Relaxed structures from a DFT study of an adlayer of TiCp on Si/Ti-terminated C54-TiSi2(131) (axes a < b < c)

They can include metastable forms and reference structures, such as a clean host or a free molecule. Learned potentials proposed many of the starting structures, and made any amorphous part.

A slab (C5H5Si48Ti25, net moment 1.1 μB), relaxed in rev-vdW-DF2 with the first 36 atoms held:
83
Lattice="11.2998 0 0 -0.3276 9.7828 0 0 0 27.5" pbc="T T F"
Ti 2.534 0.134 6.02
Si -0.004 1.211 6
Si 8.731 2.317 6.04
Ti 6.192 3.394 6.02
Si 3.653 4.472 6
Si 1.088 5.578 6.04
Ti 9.849 6.655 6.02
Si 7.311 7.733 6
Si 4.746 8.839 6.04
Si 6.667 0.95 6.575
Si 4.103 2.057 6.615
Ti 1.564 3.134 6.595
Si 10.325 4.211 6.575
Si 7.76 5.317 6.615
Ti 5.221 6.395 6.595
Si 2.682 7.472 6.575
Si 0.117 8.578 6.615
Ti 8.879 9.656 6.595
Si 4.083 0.167 8.302
Si 1.518 1.274 8.342
Ti 10.279 2.351 8.322
Si 7.74 3.428 8.302
Si 5.175 4.535 8.342
Ti 2.636 5.612 8.322
Si 0.098 6.689 8.302
Si 8.832 7.796 8.342
Ti 6.294 8.873 8.322
Si 8.189 1.013 8.918
Ti 5.651 2.09 8.898
Si 3.112 3.168 8.878
Si 0.547 4.274 8.918
Ti 9.308 5.351 8.898
Si 6.769 6.428 8.878
Si 4.204 7.535 8.918
Ti 1.666 8.612 8.898
Si 10.427 9.69 8.878
Si 5.62 0.235 10.642
Si 0.504 2.401 10.619
Si 4.169 5.647 10.623
Si 7.835 8.903 10.613
Ti 3.038 1.35 10.716
Si 9.241 3.523 10.681
Ti 6.701 4.588 10.677
Si 1.606 6.79 10.691
Ti 10.361 7.854 10.68
Ti 9.719 1.047 11.203
Si 7.217 2.136 11.178
Ti 2.091 4.31 11.232
Si 10.881 5.411 11.175
Ti 5.751 7.552 11.19
Si 3.246 8.681 11.199
Si 0.949 0.003 11.29
Si 4.616 3.26 11.295
Si 8.267 6.52 11.276
Ti 7.141 0.257 12.881
Si 4.737 1.217 12.87
Ti 10.768 3.543 12.877
Si 8.327 4.542 12.9
Ti 3.139 6.798 12.889
Si 5.63 5.734 12.974
Si 0.694 7.824 12.954
Si 9.29 8.992 12.969
Si 1.938 2.533 13.086
Si 11.226 1.074 13.444
Ti 9.856 6.524 13.448
Ti 2.552 0.058 13.494
Si 8.735 2.104 13.527
Ti 6.185 3.238 13.475
Si 1.047 5.392 13.483
Si 7.274 7.554 13.478
Si 4.804 8.577 13.514
Si 3.661 4.433 13.724
Ti 3.766 2.202 14.963
H 1.9 9.294 15.64
C 2.711 0.437 16.018
H 0.981 1.862 16.199
C 2.014 1.62 16.441
H 4.48 9.532 16.438
C 4.032 0.499 16.573
C 4.166 1.733 17.25
C 2.916 2.423 17.17
H 2.704 3.408 17.579
H 5.065 2.094 17.745

A slab (C5H5Si48Ti25, net moment 1.2 μB), relaxed in rev-vdW-DF2 with the first 36 atoms held:
83
Lattice="11.2998 0 0 -0.3276 9.7828 0 0 0 27.5" pbc="T T F"
Ti 2.534 0.134 6.02
Si -0.004 1.211 6
Si 8.731 2.317 6.04
Ti 6.192 3.394 6.02
Si 3.653 4.472 6
Si 1.088 5.578 6.04
Ti 9.849 6.655 6.02
Si 7.311 7.733 6
Si 4.746 8.839 6.04
Si 6.667 0.95 6.575
Si 4.103 2.057 6.615
Ti 1.564 3.134 6.595
Si 10.325 4.211 6.575
Si 7.76 5.317 6.615
Ti 5.221 6.395 6.595
Si 2.682 7.472 6.575
Si 0.117 8.578 6.615
Ti 8.879 9.656 6.595
Si 4.083 0.167 8.302
Si 1.518 1.274 8.342
Ti 10.279 2.351 8.322
Si 7.74 3.428 8.302
Si 5.175 4.535 8.342
Ti 2.636 5.612 8.322
Si 0.098 6.689 8.302
Si 8.832 7.796 8.342
Ti 6.294 8.873 8.322
Si 8.189 1.013 8.918
Ti 5.651 2.09 8.898
Si 3.112 3.168 8.878
Si 0.547 4.274 8.918
Ti 9.308 5.351 8.898
Si 6.769 6.428 8.878
Si 4.204 7.535 8.918
Ti 1.666 8.612 8.898
Si 10.427 9.69 8.878
Si 0.53 2.37 10.603
Si 9.283 3.5 10.641
Si 4.158 5.656 10.614
Si 7.83 8.91 10.622
Si 5.598 0.265 10.687
Ti 3.049 1.326 10.676
Ti 6.7 4.603 10.699
Si 1.602 6.785 10.69
Ti 10.363 7.857 10.681
Ti 9.734 1.036 11.21
Si 7.236 2.167 11.197
Ti 2.08 4.301 11.205
Si 10.878 5.409 11.186
Ti 5.745 7.564 11.213
Si 3.241 8.664 11.174
Si 4.605 3.266 11.278
Si 8.278 6.513 11.298
Si 0.631 9.771 11.289
Ti 7.133 0.3 12.887
Si 4.677 1.296 12.928
Ti 10.815 3.51 12.85
Si 8.39 4.484 12.921
Ti 3.141 6.797 12.884
Si 1.988 2.455 12.955
Si 5.605 5.761 13.042
Si 0.682 7.794 12.969
Si 9.296 8.991 12.991
Si 11.263 1.041 13.499
Ti 6.211 3.307 13.478
Si 3.596 4.323 13.482
Si 1.091 5.368 13.512
Ti 9.829 6.487 13.491
Si 4.722 8.654 13.482
Ti 2.224 9.777 13.454
Si 8.782 2.088 13.557
Si 7.251 7.673 13.568
Ti 7.428 5.612 15.004
H 10.367 6.726 15.617
H 9.931 4.072 15.986
C 9.43 6.262 15.997
C 9.275 4.874 16.319
H 8.233 8.056 16.632
C 8.379 6.979 16.66
C 8.103 4.729 17.093
C 7.551 6.032 17.307
H 7.698 3.791 17.466
H 6.641 6.253 17.862

A slab (C5H5Si48Ti25), relaxed in rev-vdW-DF2 with the first 36 atoms held:
83
Lattice="11.2998 0 0 -0.3276 9.7828 0 0 0 27.5" pbc="T T F"
Ti 2.534 0.134 6.02
Si -0.004 1.211 6
Si 8.731 2.317 6.04
Ti 6.192 3.394 6.02
Si 3.653 4.472 6
Si 1.088 5.578 6.04
Ti 9.849 6.655 6.02
Si 7.311 7.733 6
Si 4.746 8.839 6.04
Si 6.667 0.95 6.575
Si 4.103 2.057 6.615
Ti 1.564 3.134 6.595
Si 10.325 4.211 6.575
Si 7.76 5.317 6.615
Ti 5.221 6.395 6.595
Si 2.682 7.472 6.575
Si 0.117 8.578 6.615
Ti 8.879 9.656 6.595
Si 4.083 0.167 8.302
Si 1.518 1.274 8.342
Ti 10.279 2.351 8.322
Si 7.74 3.428 8.302
Si 5.175 4.535 8.342
Ti 2.636 5.612 8.322
Si 0.098 6.689 8.302
Si 8.832 7.796 8.342
Ti 6.294 8.873 8.322
Si 8.189 1.013 8.918
Ti 5.651 2.09 8.898
Si 3.112 3.168 8.878
Si 0.547 4.274 8.918
Ti 9.308 5.351 8.898
Si 6.769 6.428 8.878
Si 4.204 7.535 8.918
Ti 1.666 8.612 8.898
Si 10.427 9.69 8.878
Si 0.52 2.392 10.632
Ti 6.741 4.542 10.595
Si 4.15 5.652 10.558
Si 7.82 8.914 10.621
Si 5.592 0.278 10.698
Ti 3.046 1.331 10.706
Si 9.27 3.503 10.68
Si 1.604 6.793 10.692
Ti 10.341 7.855 10.705
Ti 9.731 1.026 11.221
Si 7.227 2.135 11.217
Si 10.881 5.403 11.178
Ti 5.73 7.597 11.177
Si 3.239 8.673 11.189
Si 4.625 3.257 11.303
Ti 2.091 4.311 11.272
Si 8.233 6.524 11.29
Si 0.626 9.779 11.275
Si 5.687 5.578 12.609
Ti 7.122 0.258 12.904
Ti 10.793 3.53 12.897
Si 8.36 4.523 12.881
Ti 3.161 6.768 12.871
Si 0.681 7.836 12.949
Si 4.703 1.289 12.979
Si 2.004 2.451 13.023
Si 9.26 8.983 13.008
Ti 9.852 6.526 13.431
Si 11.257 1.038 13.49
Si 8.758 2.094 13.526
Ti 6.22 3.312 13.529
Si 1.018 5.446 13.491
Ti 2.236 9.782 13.463
Si 3.597 4.322 13.556
Si 7.142 7.488 13.559
Si 4.775 8.533 13.604
Ti 5.159 5.873 14.921
H 6.813 3.226 15.673
C 6.297 4.157 15.991
H 8.009 5.6 16.099
C 6.983 5.361 16.361
H 4.226 3.446 16.515
C 4.985 4.221 16.575
C 6.094 6.174 17.096
C 4.858 5.473 17.221
H 6.306 7.171 17.475
H 3.959 5.844 17.71

A slab (C5H5Si48Ti25), relaxed in rev-vdW-DF2 with the first 36 atoms held:
83
Lattice="11.2998 0 0 -0.3276 9.7828 0 0 0 27.5" pbc="T T F"
Ti 2.534 0.134 6.02
Si -0.004 1.211 6
Si 8.731 2.317 6.04
Ti 6.192 3.394 6.02
Si 3.653 4.472 6
Si 1.088 5.578 6.04
Ti 9.849 6.655 6.02
Si 7.311 7.733 6
Si 4.746 8.839 6.04
Si 6.667 0.95 6.575
Si 4.103 2.057 6.615
Ti 1.564 3.134 6.595
Si 10.325 4.211 6.575
Si 7.76 5.317 6.615
Ti 5.221 6.395 6.595
Si 2.682 7.472 6.575
Si 0.117 8.578 6.615
Ti 8.879 9.656 6.595
Si 4.083 0.167 8.302
Si 1.518 1.274 8.342
Ti 10.279 2.351 8.322
Si 7.74 3.428 8.302
Si 5.175 4.535 8.342
Ti 2.636 5.612 8.322
Si 0.098 6.689 8.302
Si 8.832 7.796 8.342
Ti 6.294 8.873 8.322
Si 8.189 1.013 8.918
Ti 5.651 2.09 8.898
Si 3.112 3.168 8.878
Si 0.547 4.274 8.918
Ti 9.308 5.351 8.898
Si 6.769 6.428 8.878
Si 4.204 7.535 8.918
Ti 1.666 8.612 8.898
Si 10.427 9.69 8.878
Si 0.499 2.374 10.629
Si 4.167 5.663 10.632
Ti 10.392 7.801 10.622
Si 7.83 8.925 10.585
Si 5.595 0.263 10.685
Ti 3.039 1.322 10.676
Si 9.238 3.526 10.693
Ti 6.693 4.613 10.7
Si 1.624 6.763 10.678
Si 7.198 2.179 11.187
Ti 2.081 4.29 11.204
Si 10.878 5.368 11.214
Ti 5.755 7.576 11.228
Si 3.251 8.651 11.158
Ti 9.71 1.065 11.319
Si 4.591 3.273 11.253
Si 8.282 6.534 11.266
Si 0.608 9.771 11.289
Si 9.326 8.776 12.728
Ti 7.133 0.272 12.864
Si 4.666 1.306 12.902
Ti 10.77 3.481 12.92
Ti 3.137 6.801 12.901
Si 0.703 7.768 12.893
Si 1.995 2.472 12.981
Si 8.289 4.622 12.984
Si 5.642 5.785 12.998
Ti 6.128 3.319 13.43
Ti 2.264 9.742 13.406
Si 0.183 0.989 13.525
Si 8.516 2.291 13.524
Si 3.6 4.321 13.469
Si 1.097 5.318 13.533
Ti 9.891 6.499 13.488
Si 4.741 8.657 13.485
Si 7.322 7.622 13.633
Ti 9.413 0.336 14.788
H 10.096 7.911 16.665
C 9.642 8.899 16.715
C 10.671 0.357 16.767
H 0.449 0.483 16.76
H 7.445 8.45 16.762
C 8.248 9.182 16.796
C 8.416 0.802 16.896
C 9.707 1.398 16.876
H 9.923 2.462 16.927
H 7.468 1.331 16.951

A slab (C5H5Si48Ti25), relaxed in rev-vdW-DF2 with the first 36 atoms held:
83
Lattice="11.2998 0 0 -0.3276 9.7828 0 0 0 27.5" pbc="T T F"
Ti 2.534 0.134 6.02
Si -0.004 1.211 6
Si 8.731 2.317 6.04
Ti 6.192 3.394 6.02
Si 3.653 4.472 6
Si 1.088 5.578 6.04
Ti 9.849 6.655 6.02
Si 7.311 7.733 6
Si 4.746 8.839 6.04
Si 6.667 0.95 6.575
Si 4.103 2.057 6.615
Ti 1.564 3.134 6.595
Si 10.325 4.211 6.575
Si 7.76 5.317 6.615
Ti 5.221 6.395 6.595
Si 2.682 7.472 6.575
Si 0.117 8.578 6.615
Ti 8.879 9.656 6.595
Si 4.083 0.167 8.302
Si 1.518 1.274 8.342
Ti 10.279 2.351 8.322
Si 7.74 3.428 8.302
Si 5.175 4.535 8.342
Ti 2.636 5.612 8.322
Si 0.098 6.689 8.302
Si 8.832 7.796 8.342
Ti 6.294 8.873 8.322
Si 8.189 1.013 8.918
Ti 5.651 2.09 8.898
Si 3.112 3.168 8.878
Si 0.547 4.274 8.918
Ti 9.308 5.351 8.898
Si 6.769 6.428 8.878
Si 4.204 7.535 8.918
Ti 1.666 8.612 8.898
Si 10.427 9.69 8.878
Si 0.509 2.402 10.632
Ti 6.734 4.54 10.623
Si 4.173 5.664 10.586
Si 7.814 8.896 10.629
Si 5.581 0.265 10.694
Ti 3.035 1.352 10.7
Si 9.266 3.502 10.678
Si 1.61 6.785 10.685
Ti 10.354 7.843 10.675
Ti 9.723 1.029 11.205
Si 7.22 2.108 11.215
Ti 2.098 4.315 11.227
Si 10.893 5.39 11.158
Si 3.213 8.701 11.187
Si 0.933 0.012 11.253
Si 4.623 3.273 11.267
Si 8.251 6.509 11.288
Ti 5.724 7.587 11.32
Si 5.666 5.515 12.73
Ti 7.112 0.221 12.921
Ti 10.779 3.54 12.901
Si 8.344 4.508 12.895
Ti 3.149 6.794 12.865
Si 0.682 7.828 12.902
Si 4.631 1.361 12.983
Si 1.984 2.523 12.996
Si 9.312 8.993 12.98
Ti 2.47 0.058 13.43
Ti 9.906 6.481 13.406
Si 11.242 1.061 13.47
Si 8.74 2.059 13.532
Ti 6.232 3.238 13.489
Si 1.084 5.396 13.484
Si 7.5 7.514 13.524
Si 4.531 8.813 13.527
Si 3.66 4.36 13.632
Ti 5.436 6.858 14.79
H 5.987 4.485 16.648
C 5.756 5.547 16.702
H 7.783 6.505 16.742
H 3.511 5.572 16.756
C 4.45 6.117 16.787
C 6.702 6.61 16.77
C 4.597 7.522 16.91
C 5.984 7.828 16.895
H 6.42 8.823 16.945
H 3.787 8.243 16.983

A slab (C10H10Si48Ti26, net moment 0.9 μB), relaxed in rev-vdW-DF2 with the first 36 atoms held:
94
Lattice="11.2998 0 0 -0.3276 9.7828 0 0 0 27.5" pbc="T T F"
Ti 2.534 0.134 6.02
Si -0.004 1.211 6
Si 8.731 2.317 6.04
Ti 6.192 3.394 6.02
Si 3.653 4.472 6
Si 1.088 5.578 6.04
Ti 9.849 6.655 6.02
Si 7.311 7.733 6
Si 4.746 8.839 6.04
Si 6.667 0.95 6.575
Si 4.103 2.057 6.615
Ti 1.564 3.134 6.595
Si 10.325 4.211 6.575
Si 7.76 5.317 6.615
Ti 5.221 6.395 6.595
Si 2.682 7.472 6.575
Si 0.117 8.578 6.615
Ti 8.879 9.656 6.595
Si 4.083 0.167 8.302
Si 1.518 1.274 8.342
Ti 10.279 2.351 8.322
Si 7.74 3.428 8.302
Si 5.175 4.535 8.342
Ti 2.636 5.612 8.322
Si 0.098 6.689 8.302
Si 8.832 7.796 8.342
Ti 6.294 8.873 8.322
Si 8.189 1.013 8.918
Ti 5.651 2.09 8.898
Si 3.112 3.168 8.878
Si 0.547 4.274 8.918
Ti 9.308 5.351 8.898
Si 6.769 6.428 8.878
Si 4.204 7.535 8.918
Ti 1.666 8.612 8.898
Si 10.427 9.69 8.878
Si 0.519 2.375 10.607
Si 9.267 3.504 10.649
Si 4.167 5.649 10.605
Si 1.613 6.761 10.64
Si 7.818 8.916 10.611
Si 5.577 0.268 10.696
Ti 3.047 1.327 10.675
Ti 6.698 4.612 10.72
Ti 10.351 7.868 10.699
Ti 9.74 1.036 11.214
Si 7.228 2.159 11.191
Ti 2.079 4.297 11.188
Si 10.865 5.415 11.201
Ti 5.737 7.572 11.233
Si 3.228 8.657 11.169
Si 4.609 3.256 11.283
Si 8.271 6.532 11.318
Si 0.631 9.775 11.28
Ti 7.111 0.277 12.879
Ti 10.794 3.509 12.865
Si 8.392 4.52 12.938
Ti 3.127 6.774 12.865
Si 0.722 7.733 12.854
Si 4.674 1.3 12.966
Si 1.97 2.472 12.974
Si 5.581 5.775 13.068
Si 9.263 9.057 13.094
Si 3.572 4.308 13.436
Si 8.743 2.078 13.477
Ti 6.209 3.318 13.478
Si 1.123 5.314 13.518
Ti 9.847 6.55 13.54
Si 4.682 8.651 13.494
Ti 2.181 9.761 13.468
Si 7.232 7.655 13.596
Si -0.002 1.153 13.712
Ti 7.344 5.498 15.026
Ti -0.178 8.712 14.977
H 5.781 2.785 15.538
H 9.546 6.085 15.548
C 6.267 3.701 15.951
C 10.039 7.035 15.958
H 4.54 5.133 16.12
H 8.355 8.525 16.126
H 8.338 2.975 16.437
C 5.559 4.872 16.398
H 0.796 6.263 16.43
C 9.361 8.223 16.413
C 7.561 3.724 16.575
C 0.036 7.028 16.58
C 6.433 5.631 17.209
C 10.267 8.969 17.201
C 7.668 4.92 17.316
C 0.185 8.234 17.301
H 10.403 0.165 17.636
H 6.212 6.596 17.66
H 1.079 8.551 17.834
H 8.549 5.258 17.858

A slab (C10H10Si48Ti26, net moment 1.6 μB), relaxed in rev-vdW-DF2 with the first 36 atoms held:
94
Lattice="11.2998 0 0 -0.3276 9.7828 0 0 0 27.5" pbc="T T F"
Ti 2.534 0.134 6.02
Si -0.004 1.211 6
Si 8.731 2.317 6.04
Ti 6.192 3.394 6.02
Si 3.653 4.472 6
Si 1.088 5.578 6.04
Ti 9.849 6.655 6.02
Si 7.311 7.733 6
Si 4.746 8.839 6.04
Si 6.667 0.95 6.575
Si 4.103 2.057 6.615
Ti 1.564 3.134 6.595
Si 10.325 4.211 6.575
Si 7.76 5.317 6.615
Ti 5.221 6.395 6.595
Si 2.682 7.472 6.575
Si 0.117 8.578 6.615
Ti 8.879 9.656 6.595
Si 4.083 0.167 8.302
Si 1.518 1.274 8.342
Ti 10.279 2.351 8.322
Si 7.74 3.428 8.302
Si 5.175 4.535 8.342
Ti 2.636 5.612 8.322
Si 0.098 6.689 8.302
Si 8.832 7.796 8.342
Ti 6.294 8.873 8.322
Si 8.189 1.013 8.918
Ti 5.651 2.09 8.898
Si 3.112 3.168 8.878
Si 0.547 4.274 8.918
Ti 9.308 5.351 8.898
Si 6.769 6.428 8.878
Si 4.204 7.535 8.918
Ti 1.666 8.612 8.898
Si 10.427 9.69 8.878
Si 5.619 0.242 10.646
Si 0.522 2.375 10.595
Si 9.264 3.502 10.643
Si 4.153 5.653 10.607
Si 7.839 8.897 10.609
Ti 3.042 1.346 10.708
Ti 6.699 4.599 10.693
Si 1.591 6.794 10.703
Ti 10.365 7.859 10.68
Ti 9.727 1.039 11.209
Si 7.223 2.158 11.196
Ti 2.079 4.305 11.228
Si 10.87 5.412 11.182
Ti 5.751 7.556 11.192
Si 3.241 8.677 11.191
Si 4.611 3.27 11.279
Si 8.28 6.504 11.299
Si 0.634 9.766 11.305
Ti 10.797 3.503 12.832
Ti 7.144 0.274 12.874
Si 4.73 1.248 12.882
Ti 3.132 6.798 12.88
Si 8.373 4.475 12.954
Si 5.594 5.765 13.02
Si 9.296 8.988 12.996
Si 1.979 2.51 13.067
Si 0.681 7.817 13.052
Ti 2.566 0.051 13.497
Si 11.237 1.057 13.461
Ti 6.18 3.285 13.487
Si 1.027 5.393 13.473
Ti 9.808 6.484 13.495
Si 7.246 7.637 13.55
Si 4.77 8.603 13.478
Si 8.775 2.081 13.568
Si 3.605 4.427 13.691
Ti 3.83 2.243 15.001
Ti 7.352 5.571 15.023
H 10.326 6.623 15.606
H 1.961 9.312 15.617
C 2.769 0.456 16.004
H 9.805 3.992 16.022
C 9.37 6.197 15.989
H 1.031 1.871 16.186
C 2.061 1.628 16.441
C 9.182 4.822 16.351
H 4.536 9.553 16.436
C 4.081 0.513 16.581
C 8.34 6.958 16.637
H 8.225 8.037 16.583
C 8.015 4.73 17.139
C 2.949 2.42 17.201
C 4.199 1.732 17.286
C 7.493 6.049 17.316
H 7.584 3.812 17.53
H 2.727 3.397 17.626
H 5.089 2.088 17.8
H 6.592 6.308 17.869

A slab (C10H10Si48Ti26, net moment 1 μB), relaxed in rev-vdW-DF2 with the first 36 atoms held:
94
Lattice="11.2998 0 0 -0.3276 9.7828 0 0 0 27.5" pbc="T T F"
Ti 2.534 0.134 6.02
Si -0.004 1.211 6
Si 8.731 2.317 6.04
Ti 6.192 3.394 6.02
Si 3.653 4.472 6
Si 1.088 5.578 6.04
Ti 9.849 6.655 6.02
Si 7.311 7.733 6
Si 4.746 8.839 6.04
Si 6.667 0.95 6.575
Si 4.103 2.057 6.615
Ti 1.564 3.134 6.595
Si 10.325 4.211 6.575
Si 7.76 5.317 6.615
Ti 5.221 6.395 6.595
Si 2.682 7.472 6.575
Si 0.117 8.578 6.615
Ti 8.879 9.656 6.595
Si 4.083 0.167 8.302
Si 1.518 1.274 8.342
Ti 10.279 2.351 8.322
Si 7.74 3.428 8.302
Si 5.175 4.535 8.342
Ti 2.636 5.612 8.322
Si 0.098 6.689 8.302
Si 8.832 7.796 8.342
Ti 6.294 8.873 8.322
Si 8.189 1.013 8.918
Ti 5.651 2.09 8.898
Si 3.112 3.168 8.878
Si 0.547 4.274 8.918
Ti 9.308 5.351 8.898
Si 6.769 6.428 8.878
Si 4.204 7.535 8.918
Ti 1.666 8.612 8.898
Si 10.427 9.69 8.878
Si 5.621 0.241 10.646
Si 0.514 2.375 10.589
Si 4.16 5.655 10.613
Si 7.843 8.887 10.601
Ti 3.049 1.339 10.686
Si 9.261 3.506 10.651
Ti 6.697 4.609 10.714
Si 1.601 6.793 10.7
Ti 10.369 7.855 10.678
Ti 9.728 1.035 11.203
Si 7.22 2.166 11.202
Ti 2.08 4.301 11.203
Si 10.876 5.4 11.168
Ti 5.748 7.554 11.229
Si 3.248 8.686 11.19
Si 4.615 3.257 11.29
Si 8.288 6.498 11.299
Si 0.631 9.776 11.285
Ti 7.157 0.266 12.844
Ti 10.802 3.502 12.844
Si 4.732 1.251 12.925
Ti 3.146 6.82 12.878
Si 1.951 2.478 13.004
Si 8.373 4.462 12.988
Si 0.686 7.808 13.01
Si 9.308 8.983 12.975
Si 5.613 5.76 13.102
Ti 2.559 0.039 13.48
Si 11.244 1.044 13.498
Ti 6.171 3.273 13.539
Si 3.532 4.403 13.546
Si 1.053 5.389 13.469
Ti 9.83 6.483 13.475
Si 4.758 8.64 13.534
Si 8.786 2.063 13.554
Si 7.264 7.667 13.572
Ti 3.728 2.347 15.005
Ti 7.494 5.67 15.065
H 6.667 3.407 15.534
H 10.415 6.864 15.502
C 5.676 2.987 15.923
C 9.486 6.413 15.931
H 6.125 0.786 16.046
H 10.024 4.235 16.094
C 5.508 1.626 16.361
C 9.371 5.056 16.386
H 4.521 4.846 16.473
H 8.295 8.244 16.468
C 4.663 3.773 16.58
C 8.447 7.172 16.572
C 4.356 1.565 17.175
C 8.234 4.969 17.215
C 3.835 2.887 17.31
C 7.66 6.273 17.332
H 3.934 0.665 17.616
H 7.85 4.061 17.677
H 2.94 3.163 17.864
H 6.772 6.525 17.907

A slab (C10H10Si48Ti26, net moment 1.6 μB), relaxed in rev-vdW-DF2 with the first 36 atoms held:
94
Lattice="11.2998 0 0 -0.3276 9.7828 0 0 0 27.5" pbc="T T F"
Ti 2.534 0.134 6.02
Si -0.004 1.211 6
Si 8.731 2.317 6.04
Ti 6.192 3.394 6.02
Si 3.653 4.472 6
Si 1.088 5.578 6.04
Ti 9.849 6.655 6.02
Si 7.311 7.733 6
Si 4.746 8.839 6.04
Si 6.667 0.95 6.575
Si 4.103 2.057 6.615
Ti 1.564 3.134 6.595
Si 10.325 4.211 6.575
Si 7.76 5.317 6.615
Ti 5.221 6.395 6.595
Si 2.682 7.472 6.575
Si 0.117 8.578 6.615
Ti 8.879 9.656 6.595
Si 4.083 0.167 8.302
Si 1.518 1.274 8.342
Ti 10.279 2.351 8.322
Si 7.74 3.428 8.302
Si 5.175 4.535 8.342
Ti 2.636 5.612 8.322
Si 0.098 6.689 8.302
Si 8.832 7.796 8.342
Ti 6.294 8.873 8.322
Si 8.189 1.013 8.918
Ti 5.651 2.09 8.898
Si 3.112 3.168 8.878
Si 0.547 4.274 8.918
Ti 9.308 5.351 8.898
Si 6.769 6.428 8.878
Si 4.204 7.535 8.918
Ti 1.666 8.612 8.898
Si 10.427 9.69 8.878
Si 5.62 0.242 10.646
Si 0.522 2.375 10.595
Si 9.264 3.502 10.644
Si 4.153 5.653 10.606
Si 7.84 8.897 10.609
Ti 3.042 1.346 10.708
Ti 6.699 4.599 10.693
Si 1.591 6.794 10.703
Ti 10.365 7.859 10.68
Ti 9.727 1.04 11.21
Si 7.223 2.159 11.196
Ti 2.079 4.305 11.227
Si 10.87 5.412 11.182
Ti 5.751 7.556 11.191
Si 3.242 8.677 11.19
Si 4.611 3.27 11.279
Si 8.281 6.503 11.299
Si 0.634 9.765 11.305
Ti 10.797 3.503 12.832
Ti 7.145 0.275 12.874
Si 4.731 1.248 12.882
Ti 3.133 6.798 12.88
Si 8.373 4.476 12.959
Si 5.594 5.764 13.018
Si 9.297 8.987 12.995
Si 1.98 2.509 13.066
Si 0.681 7.817 13.053
Ti 2.567 0.051 13.497
Si 11.238 1.057 13.462
Ti 6.181 3.286 13.487
Si 1.027 5.394 13.471
Ti 9.809 6.482 13.494
Si 7.247 7.638 13.546
Si 4.772 8.602 13.477
Si 8.775 2.082 13.569
Si 3.606 4.428 13.692
Ti 3.832 2.244 15.001
Ti 7.347 5.577 15.025
H 10.354 6.529 15.597
H 1.965 9.311 15.617
C 2.773 0.456 16.004
C 9.376 6.158 15.982
H 9.717 3.938 16.078
H 1.035 1.869 16.189
C 2.065 1.627 16.442
C 9.13 4.802 16.384
H 4.541 9.553 16.432
H 8.308 8.061 16.52
C 4.086 0.513 16.58
C 8.377 6.979 16.605
C 2.954 2.419 17.202
C 7.961 4.784 17.173
C 4.204 1.731 17.285
C 7.492 6.127 17.307
H 2.733 3.395 17.627
H 7.491 3.896 17.591
H 5.096 2.087 17.797
H 6.599 6.439 17.845

A slab (C15H15Si48Ti27), relaxed in rev-vdW-DF2 with the first 36 atoms held:
105
Lattice="11.2998 0 0 -0.3276 9.7828 0 0 0 27.5" pbc="T T F"
Ti 2.534 0.134 6.02
Si -0.004 1.211 6
Si 8.731 2.317 6.04
Ti 6.192 3.394 6.02
Si 3.653 4.472 6
Si 1.088 5.578 6.04
Ti 9.849 6.655 6.02
Si 7.311 7.733 6
Si 4.746 8.839 6.04
Si 6.667 0.95 6.575
Si 4.103 2.057 6.615
Ti 1.564 3.134 6.595
Si 10.325 4.211 6.575
Si 7.76 5.317 6.615
Ti 5.221 6.395 6.595
Si 2.682 7.472 6.575
Si 0.117 8.578 6.615
Ti 8.879 9.656 6.595
Si 4.083 0.167 8.302
Si 1.518 1.274 8.342
Ti 10.279 2.351 8.322
Si 7.74 3.428 8.302
Si 5.175 4.535 8.342
Ti 2.636 5.612 8.322
Si 0.098 6.689 8.302
Si 8.832 7.796 8.342
Ti 6.294 8.873 8.322
Si 8.189 1.013 8.918
Ti 5.651 2.09 8.898
Si 3.112 3.168 8.878
Si 0.547 4.274 8.918
Ti 9.308 5.351 8.898
Si 6.769 6.428 8.878
Si 4.204 7.535 8.918
Ti 1.666 8.612 8.898
Si 10.427 9.69 8.878
Si 0.509 2.381 10.594
Si 4.166 5.642 10.594
Si 7.823 8.903 10.594
Si 5.596 0.241 10.65
Ti 3.043 1.342 10.698
Si 9.254 3.502 10.65
Ti 6.7 4.603 10.698
Si 1.611 6.763 10.65
Ti 10.358 7.864 10.698
Ti 9.728 1.036 11.215
Si 7.211 2.153 11.197
Ti 2.085 4.297 11.215
Si 10.869 5.414 11.197
Ti 5.743 7.558 11.215
Si 3.226 8.675 11.197
Si 4.619 3.256 11.293
Si 8.276 6.517 11.293
Si 0.633 9.778 11.293
Ti 7.114 0.246 12.858
Si 4.709 1.248 12.925
Ti 10.771 3.507 12.858
Si 8.366 4.509 12.925
Ti 3.129 6.768 12.858
Si 0.724 7.77 12.925
Si 1.922 2.509 13.064
Si 5.579 5.77 13.064
Si 9.237 9.031 13.064
Ti 2.524 0.026 13.532
Si 8.711 2.077 13.491
Ti 6.182 3.287 13.532
Si 1.069 5.338 13.491
Ti 9.839 6.548 13.532
Si 4.726 8.598 13.491
Si 11.2 1.108 13.564
Si 3.558 4.369 13.564
Si 7.215 7.63 13.564
Ti 3.707 2.242 15.035
Ti 7.364 5.503 15.035
Ti -0.278 8.764 15.035
H 5.83 2.804 15.486
H 9.488 6.065 15.486
H 1.845 9.326 15.486
C 2.634 0.516 15.904
C 6.29 3.777 15.904
C 9.948 7.038 15.904
H 4.583 5.249 16.05
H 0.927 1.988 16.052
H 8.241 8.51 16.051
C 1.922 1.685 16.373
H 8.335 3.011 16.445
C 5.577 4.946 16.372
H 0.693 6.271 16.444
C 9.236 8.207 16.373
H 4.35 9.531 16.444
C 3.903 0.5 16.587
C 7.559 3.763 16.588
C -0.082 7.022 16.588
C 2.785 2.408 17.231
C 6.439 5.67 17.23
C 10.099 8.93 17.231
C 4.001 1.677 17.36
C 7.656 4.94 17.361
C 0.015 8.2 17.361
H 10.208 0.106 17.696
H 2.566 3.367 17.696
H 6.22 6.63 17.694
H 4.872 1.994 17.932
H 8.526 5.258 17.933
H 0.886 8.516 17.932
